Relaxed structures from a DFT study of the reaction GeCl2(g) → GeCl2* (addition to dangling bonds; the Ge atom bridges the two sites) at the two atoms of one dimer (bare Ge and bare Ge) on clean Si(001)-2×1

They can include metastable forms and reference structures, such as a clean host or a free molecule. Learned potentials proposed many of the starting structures, and made any amorphous part.

A slab (Ge2H32Si110), relaxed in r2SCAN+rVV10 with the first 64 atoms held:
144
Lattice="15.3748 0 0 0 15.3748 0 0 0 27.5" pbc="T T F"
H 1.922 0.789 6
H 5.766 0.789 6
H 9.609 0.789 6
H 13.453 0.789 6
H 1.922 3.055 6
H 5.766 3.055 6
H 9.609 3.055 6
H 13.453 3.055 6
H 1.922 4.633 6
H 5.766 4.633 6
H 9.609 4.633 6
H 13.453 4.633 6
H 1.922 6.899 6
H 5.766 6.899 6
H 9.609 6.899 6
H 13.453 6.899 6
H 1.922 8.476 6
H 5.766 8.476 6
H 9.609 8.476 6
H 13.453 8.476 6
H 1.922 10.742 6
H 5.766 10.742 6
H 9.609 10.742 6
H 13.453 10.742 6
H 1.922 12.32 6
H 5.766 12.32 6
H 9.609 12.32 6
H 13.453 12.32 6
H 1.922 14.586 6
H 5.766 14.586 6
H 9.609 14.586 6
H 13.453 14.586 6
Si 1.922 1.922 6.968
Si 5.766 1.922 6.968
Si 9.609 1.922 6.968
Si 13.453 1.922 6.968
Si 1.922 5.766 6.968
Si 5.766 5.766 6.968
Si 9.609 5.766 6.968
Si 13.453 5.766 6.968
Si 1.922 9.609 6.968
Si 5.766 9.609 6.968
Si 9.609 9.609 6.968
Si 13.453 9.609 6.968
Si 1.922 13.453 6.968
Si 5.766 13.453 6.968
Si 9.609 13.453 6.968
Si 13.453 13.453 6.968
Si 0 1.922 8.327
Si 3.844 1.922 8.327
Si 7.687 1.922 8.327
Si 11.531 1.922 8.327
Si 0 5.766 8.327
Si 3.844 5.766 8.327
Si 7.687 5.766 8.327
Si 11.531 5.766 8.327
Si 0 9.609 8.327
Si 3.844 9.609 8.327
Si 7.687 9.609 8.327
Si 11.531 9.609 8.327
Si 0 13.453 8.327
Si 3.844 13.453 8.327
Si 7.687 13.453 8.327
Si 11.531 13.453 8.327
Si 3.909 0 9.681
Si 7.672 0 9.684
Si 11.598 0 9.68
Si 15.36 0 9.685
Si 3.857 3.842 9.682
Si 7.627 3.846 9.686
Si 11.545 3.845 9.689
Si 15.31 3.842 9.679
Si 3.908 7.688 9.681
Si 7.671 7.687 9.685
Si 11.595 7.687 9.683
Si 15.357 7.687 9.685
Si 3.858 11.532 9.683
Si 7.628 11.529 9.687
Si 11.545 11.53 9.688
Si 15.311 11.532 9.679
Si 1.955 0.001 10.939
Si 9.643 -0.001 10.935
Si 1.889 3.843 10.939
Si 1.953 7.687 10.938
Si 9.639 7.688 10.941
Si 1.889 11.531 10.938
Si 9.579 3.853 10.957
Si 9.579 11.522 10.957
Si 13.483 0.002 11.141
Si 5.734 3.84 11.136
Si 13.427 3.84 11.138
Si 5.793 7.689 11.14
Si 13.481 7.685 11.143
Si 5.735 11.534 11.137
Si 13.427 11.534 11.137
Si 5.794 15.373 11.139
Si 1.923 1.922 12.267
Si 9.613 1.918 12.268
Si 1.921 5.765 12.264
Si 9.616 5.781 12.287
Si 1.92 9.609 12.265
Si 9.618 9.594 12.288
Si 1.923 13.453 12.265
Si 9.615 13.456 12.268
Si 5.764 1.92 12.545
Si 5.756 5.761 12.54
Si 13.454 5.758 12.547
Si 5.757 9.615 12.544
Si 13.453 9.615 12.542
Si 5.765 13.453 12.55
Si 13.453 13.455 12.548
Si 13.454 1.921 12.551
Si 3.739 1.814 13.802
Si 11.427 1.81 13.806
Si 0.108 2.029 13.804
Si 7.791 2.018 13.797
Si 7.777 5.637 13.789
Si 0.106 5.654 13.8
Si 3.734 5.874 13.799
Si 11.442 5.871 13.817
Si 3.733 9.506 13.801
Si 11.444 9.502 13.815
Si 0.104 9.716 13.798
Si 7.78 9.74 13.791
Si 0.106 13.348 13.8
Si 7.795 13.352 13.799
Si 3.737 13.559 13.803
Si 11.429 13.569 13.805
Si 0.997 0 14.533
Si 8.681 -0.001 14.538
Si 2.857 3.843 14.536
Si 10.539 3.844 14.513
Si 0.99 7.686 14.531
Si 2.843 11.533 14.534
Si 10.555 11.532 14.518
Ge 8.622 7.688 14.653
Si 8.317 3.834 15.241
Si 8.333 11.54 15.243
Si 3.22 0 15.263
Si 10.904 0.002 15.271
Si 0.634 3.843 15.262
Si 3.214 7.689 15.258
Si 0.618 11.531 15.258
Ge 11.018 7.688 15.439
